Relaxed surfaces of W2CsO6 (Fd-3m)

Miller indices refer to the conventional cell with roughly a = 10.3 Å. A slab's termination, or an adsorbate's site, needn't be the most stable one. Unless it was free, the lattice is the bulk crystal's, which may come from another functional.

A (111) slab (8 Cs, 48 O and 16 W atoms, net moment 8 μB), relaxed in r2SCAN with the first 24 atoms held:
72
Lattice="7.3059 0 0 0 12.6542 0 0 0 28.3105" pbc="T T F"
W 0 0 12.308
W 3.653 0 12.308
W 1.826 3.164 12.308
W 0 6.327 12.308
W 3.653 6.327 12.308
W 5.479 9.491 12.308
O 0.478 1.833 12.664
O 3.175 1.833 12.664
O 5.479 5.824 12.664
O 4.131 8.16 12.664
O 6.828 8.16 12.664
O 1.826 12.151 12.664
O 1.826 3.715 14.155
O 0.478 6.051 14.155
O 3.175 6.051 14.155
O 5.479 10.042 14.155
O 4.131 12.378 14.155
O 6.828 12.378 14.155
Cs 5.479 3.164 14.545
Cs 1.826 9.491 14.545
W 1.826 5.273 15.291
W 5.479 11.6 15.291
Cs 1.826 1.055 16.036
Cs 5.479 7.382 16.036
O 5.486 7.351 7.833
O 1.853 1.885 8.012
O 1.75 11.851 8.52
Cs 1.842 4.84 8.839
Cs 5.518 11.621 8.864
W 1.823 0.752 9.354
W 5.492 7.338 9.559
O 4.021 6.505 10.201
O 6.951 6.48 10.194
O 5.515 9.022 10.222
O 0.261 0.494 10.335
O 3.385 0.451 10.293
Cs 1.831 9.483 10.454
O 1.814 2.599 10.55
Cs 5.485 3.04 10.586
O 4.11 10.808 11.825
O 5.473 0.476 11.937
O 0.478 4.529 11.908
O 3.187 4.527 11.902
O 1.831 6.908 11.876
O 6.865 10.84 11.871
O 5.536 0.772 16.258
O 1.982 7.141 16.282
O 7.084 10.813 16.309
O 3.174 4.686 16.365
O 0.492 4.786 16.418
O 4.37 10.992 16.598
O 4.218 2.581 17.901
W 5.609 1.191 18.018
W 2.006 7.515 18.034
O 0.675 8.867 18.035
O 5.526 4.915 18.062
W 0.149 10.754 18.103
O 6.804 2.621 18.212
O 3.28 8.863 18.239
O 1.955 11.157 18.348
O 7.038 12.641 18.29
W 3.684 4.286 18.546
O 1.834 3.93 18.578
W 7.28 4.51 18.644
O 3.224 6.218 18.572
O 0.643 6.335 18.619
O 4.418 0.007 18.766
O 5.831 10.316 18.83
W 3.853 10.72 18.816
O 4.007 4.083 20.194
O 7.028 4.404 20.307
O 3.633 10.549 20.473

A (111) slab (4 Cs, 24 O and 8 W atoms, net moment 4 μB), relaxed in r2SCAN with the first 14 atoms held:
36
Lattice="7.3059 0 0 -3.6529 6.3271 0 0 0 26.8192" pbc="T T F"
W 5.479 1.055 11.528
Cs 1.826 3.164 12.274
O 4.131 0.276 12.664
O 6.828 0.276 12.664
O 5.479 2.612 12.664
O 1.826 0.503 14.155
O -0.478 4.494 14.155
O 4.131 4.494 14.155
W 0 0 14.511
W 3.653 0 14.511
W -1.826 3.164 14.511
O -0.478 1.833 14.867
O 4.131 1.833 14.867
O 1.826 5.824 14.867
O 4.134 0.278 7.896
O 6.824 0.278 7.896
O 5.479 2.608 7.896
O 1.826 1.644 8.424
O 0.511 3.923 8.424
O 3.142 3.923 8.424
W -0.065 2.072 8.511
W 3.718 2.072 8.511
W 1.826 5.347 8.511
O -0.445 1.852 10.258
O 4.098 1.852 10.258
O 1.826 5.786 10.258
Cs -1.826 5.273 10.797
O -1.826 3.702 16.226
O -3.187 6.058 16.226
O -0.466 6.058 16.226
Cs 1.826 3.164 17.045
W -1.826 5.273 17.795
Cs 5.479 1.055 18.361
O 1.826 0.556 18.506
O -0.432 4.468 18.506
O 4.085 4.468 18.506

A (311) slab (8 Cs, 48 O and 16 W atoms, net moment 5.7 μB), relaxed in r2SCAN with the first 25 atoms held:
72
Lattice="7.3059 0 0 -3.6529 12.1154 0 0 0 28.841" pbc="T T F"
Cs 1.826 3.855 12.288
O -0.478 10.345 12.491
O 4.131 10.345 12.491
O 1.826 11.853 12.456
O -0.478 5.939 13.27
O 4.131 5.939 13.27
W -1.826 9.362 13.456
O 0.478 0.669 13.642
O 3.175 0.669 13.642
O -0.478 8.379 14.42
O 4.131 8.379 14.42
O 1.826 6.871 14.456
Cs 5.479 2.754 14.624
O -1.826 10.751 14.792
W 1.826 0.551 15.014
W 0 6.608 15.014
W 3.653 6.608 15.014
O 1.826 2.466 15.235
Cs 1.826 10.463 15.403
O 0.478 4.838 15.607
O 3.175 4.838 15.607
O -1.826 6.346 15.571
O 0.478 0.432 16.385
O 3.175 0.432 16.385
W 1.826 3.855 16.571
O 3.505 6.418 7.36
O 1.819 10.633 7.62
O -1.362 5.774 8.324
Cs 2.002 1.629 8.593
O 5.479 1.208 8.685
W 3.986 5.539 8.749
O 4.279 3.656 8.933
W 1.84 11.56 9.068
W 0.178 5.297 9.236
O -0.189 3.499 9.271
O 2.021 5.236 9.259
Cs -1.776 9.101 9.311
O 3.326 11.162 10.03
O 0.377 11.141 10.055
W 5.472 2.701 10.184
O 4.28 6.465 10.373
O -0.17 6.385 10.674
O 6.779 1.64 11.128
O 4.143 1.654 11.095
O 1.839 0.334 11.26
O 5.469 4.245 11.358
W 3.636 0 11.95
W -1.819 6.055 11.913
Cs 1.901 8.328 11.87
W -3.626 12.113 11.945
O -1.837 8.018 12.134
O 0.495 7.258 16.654
O 3.158 7.262 16.655
O 0.47 2.857 17.49
O 3.183 2.857 17.489
O 5.48 1.139 17.677
Cs -1.827 9.129 17.798
O 1.827 5.193 17.887
O 1.826 9.078 18.186
W 0.011 1.238 18.307
W 3.642 1.238 18.307
W 1.83 7.036 18.337
O 1.827 0.767 18.671
O 0.333 11.402 18.971
O 3.321 11.401 18.971
W 1.827 10.472 19.348
O 0.444 7.035 19.387
O 3.214 7.034 19.389
Cs 5.483 4.736 19.657
O -0.379 1.949 19.82
O 4.033 1.951 19.82
O 1.827 9.942 20.966

A (110) slab (6 Cs, 36 O and 12 W atoms, net moment 5.8 μB), relaxed in r2SCAN with the first 24 atoms held:
54
Lattice="7.3059 0 0 0 10.3321 0 0 0 27.3388" pbc="T T F"
O 0.478 3.875 11.843
O 3.175 3.875 11.843
O 4.131 6.458 11.843
O 6.828 6.458 11.843
W 1.826 2.583 12.321
W 5.479 7.749 12.321
O 0.478 1.292 12.798
O 3.175 1.292 12.798
O 4.131 9.041 12.798
O 6.828 9.041 12.798
W 0 0 14.147
W 3.653 0 14.147
O 5.479 0.616 14.147
O 1.826 3.199 14.147
Cs 5.479 3.875 14.147
Cs 1.826 6.458 14.147
O 5.479 7.133 14.147
O 1.826 9.716 14.147
O 0.478 1.292 15.496
O 3.175 1.292 15.496
O 4.131 9.041 15.496
O 6.828 9.041 15.496
W 1.826 2.583 15.973
W 5.479 7.749 15.973
O 1.827 1.752 7.53
O 5.48 8.58 7.53
W 1.827 2.774 8.9
W 5.48 7.558 8.9
O 0.335 3.788 8.998
O 3.321 3.785 8.999
O 3.988 6.544 8.998
O 6.974 6.547 8.999
O 1.826 1.734 10.407
O 5.481 4.629 10.399
O 1.828 5.703 10.399
O 5.479 8.599 10.407
W 0.001 5.168 10.528
W 3.654 5.164 10.528
Cs 5.482 1.479 10.673
Cs 1.83 8.854 10.673
O 0.723 4.064 16.298
O 4.376 6.268 16.298
O 3.515 3.537 16.505
O 7.168 6.795 16.505
O 5.826 4.614 17.519
O 2.173 5.718 17.519
Cs 5.563 1.242 17.637
O 1.65 1.975 17.626
W 3.873 4.932 17.624
W 0.221 5.4 17.624
O 5.303 8.357 17.626
Cs 1.91 9.09 17.637
O 3.862 4.566 19.299
O 0.209 5.766 19.299

A (210) slab (10 Cs, 60 O and 20 W atoms, net moment 1.9 μB), relaxed in r2SCAN with the first 36 atoms held:
90
Lattice="10.3321 0 0 -5.166 11.5516 0 0 0 27.6296" pbc="T T F"
O -1.967 9.819 11.655
Cs 1.292 9.819 11.655
O 4.55 9.819 11.655
O 3.875 4.647 11.958
O 9.041 0.88 12.207
W 7.749 2.31 12.233
W 5.166 8.086 12.233
O 6.458 3.741 12.26
O -3.875 11.525 12.509
Cs -1.292 6.353 12.811
O 1.967 6.353 12.811
O 5.782 6.353 12.811
O 6.458 1.182 13.113
O 3.875 0.276 13.415
W 5.166 4.621 13.388
O -3.875 8.966 13.362
W -2.583 10.396 13.388
O 3.875 8.06 13.664
Cs 1.292 2.888 13.966
O 4.55 2.888 13.966
O 8.365 2.888 13.966
O -1.292 9.268 14.268
W 5.166 1.155 14.543
O 3.875 5.5 14.517
W 2.583 6.931 14.543
O 1.292 8.362 14.57
O 6.458 4.594 14.819
O -3.199 10.974 15.121
O 0.616 10.974 15.121
Cs 3.875 10.974 15.121
O 1.292 5.802 15.423
O 6.458 2.035 15.672
W 7.749 3.465 15.699
O -1.292 4.896 15.725
W 0 9.241 15.699
O 3.875 1.129 15.974
O 0.195 7.569 7.519
O 6.871 0.698 7.737
O -3.274 8.528 8.34
O 1.269 3.216 8.4
Cs 4.061 8.549 8.351
O 8.863 2.625 8.539
W 7.88 1.194 9.027
O -0.629 5.208 9.011
W -0.062 6.922 9.082
O -1.309 10.344 9.065
O 3.369 5.276 9.411
W 0.125 3.411 9.649
Cs 6.514 5.344 9.591
O 3.747 11.361 9.575
W -2.612 9.392 9.718
O -3.923 10.72 9.917
Cs 3.619 1.637 9.972
O 1.45 7.134 10.048
O -1.323 7.776 10.031
O 6.825 1.648 10.442
O 0.454 1.693 10.439
O 1.206 4.456 10.864
O 6.426 8.113 10.89
W 2.668 5.686 10.954
W 0.01 0.02 11.139
O 3.87 7.249 11.134
O -1.468 3.329 11.159
O -0.595 7.5 16.223
Cs 6.589 7.525 16.205
O 3.356 7.698 16.162
O 8.89 2.46 16.709
W 0.02 5.76 16.834
O -1.284 10.086 16.758
W 2.6 0.062 16.982
O 1.159 1.32 17.008
O 1.324 9.232 17.039
O 6.827 4.104 17.461
O 0.457 4.096 17.558
O -3.981 10.216 17.793
W 2.779 7.971 17.909
O 1.379 6.756 17.984
W 0.044 2.287 18.231
Cs 6.259 0.373 18.441
O -1.411 5.955 18.36
O 3.254 0.521 18.519
O 9.413 0.539 18.612
Cs 3.58 4.009 18.6
O 4.035 6.989 18.607
W 4.718 10.334 18.579
W 7.858 4.589 18.885
O 3.156 9.414 19.166
O 8.814 3.13 19.344
O 1.142 2.365 19.54
O 6.793 5.036 20.153
